Relaxed crystal structures

KAlS2 (I-42d), relaxed in PBE:
{"group": "I-42d", "cell": {"a": 6.862, "c": 8.792}, "sites": [["Al", "4a", 0, 0, 0], ["K", "4b", 0, 0, 0.5], ["S", "8d", 0.1483, 0.25, 0.125]]}

KAlS2 (C2), no spin, relaxed in PBE:
{"group": "C2", "cell": {"a": 10.507, "b": 10.47, "c": 8.005, "beta": 108.11}, "sites": [["K", "4c", 0.0594, 0, 0.2576], ["K", "4c", 0.2011, 0.2599, 0.7385], ["Al", "4c", 0.0747, 0.6391, 0.8148], ["Al", "4c", 0.1645, 0.3936, 0.1571], ["S", "2a", 0, 0.2596, 0], ["S", "2a", 0, 0.7633, 0], ["S", "4c", 0.1011, 0.5177, 0.3483], ["S", "4c", 0.1625, 0.7816, 0.6617], ["S", "4c", 0.2459, 0.5142, 0.9759]]}

KGaS2 (I-42d), relaxed in PBE:
{"group": "I-42d", "cell": {"a": 6.944, "c": 8.724}, "sites": [["Ga", "4a", 0, 0, 0], ["K", "4b", 0, 0, 0.5], ["S", "8d", 0.154, 0.25, 0.125]]}

KGaS2 (C2), no spin, relaxed in PBE:
{"group": "C2", "cell": {"a": 10.604, "b": 10.509, "c": 8.114, "beta": 108.87}, "sites": [["K", "4c", 0.0675, 0, 0.2657], ["K", "4c", 0.2, 0.2568, 0.7527], ["Ga", "4c", 0.071, 0.6429, 0.8125], ["Ga", "4c", 0.166, 0.3961, 0.1562], ["S", "2a", 0, 0.259, 0], ["S", "2a", 0, 0.7697, 0], ["S", "4c", 0.109, 0.5223, 0.352], ["S", "4c", 0.1564, 0.7876, 0.6584], ["S", "4c", 0.2456, 0.5166, 0.9717]]}

K3TaS4 (I-43m), relaxed in PBE:
{"group": "I-43m", "cell": {"a": 7.862}, "sites": [["K", "6b", 0, 0.5, 0.5], ["Ta", "2a", 0, 0, 0], ["S", "8c", 0.1687, 0.1687, 0.1687]]}

K2Be3S4 (C222), relaxed in PBE:
{"group": "C222", "cell": {"a": 5.157, "b": 12.905, "c": 5.153}, "sites": [["Be", "2a", 0, 0, 0], ["Be", "2b", 0, 0.5, 0], ["Be", "2d", 0, 0, 0.5], ["K", "4k", 0.25, 0.25, 0.7486], ["S", "8l", 0.2408, 0.0901, 0.2408]]}

K2Be3S4 (Ibam), no spin, relaxed in PBE:
{"group": "Ibam", "cell": {"a": 5.222, "b": 10.264, "c": 12.909}, "sites": [["Be", "4b", 0.5, 0, 0.25], ["Be", "8g", 0, 0.2355, 0.25], ["K", "8j", 0.2657, 0.3772, 0], ["S", "16k", 0.2743, 0.132, 0.1598]]}

KAlS2 (I-4m2), relaxed in PBE:
{"group": "I-4m2", "cell": {"a": 3.692, "c": 13.627}, "sites": [["K", "2a", 0, 0, 0], ["Al", "2c", 0, 0.5, 0.25], ["S", "4e", 0, 0, 0.3503]]}

KLaS2 (P3m1), relaxed in PBE:
{"group": "P3m1", "cell": {"a": 4.282, "c": 14.946}, "sites": [["K", "1a", 0, 0, 0], ["S", "1b", "1/3", "2/3", 0.1455], ["La", "1c", "2/3", "1/3", 0.2478], ["S", "1a", 0, 0, 0.3514], ["K", "1b", "1/3", "2/3", 0.4956], ["S", "1a", 0, 0, 0.6495], ["La", "1b", "1/3", "2/3", 0.7536], ["S", "1c", "2/3", "1/3", 0.8571]]}
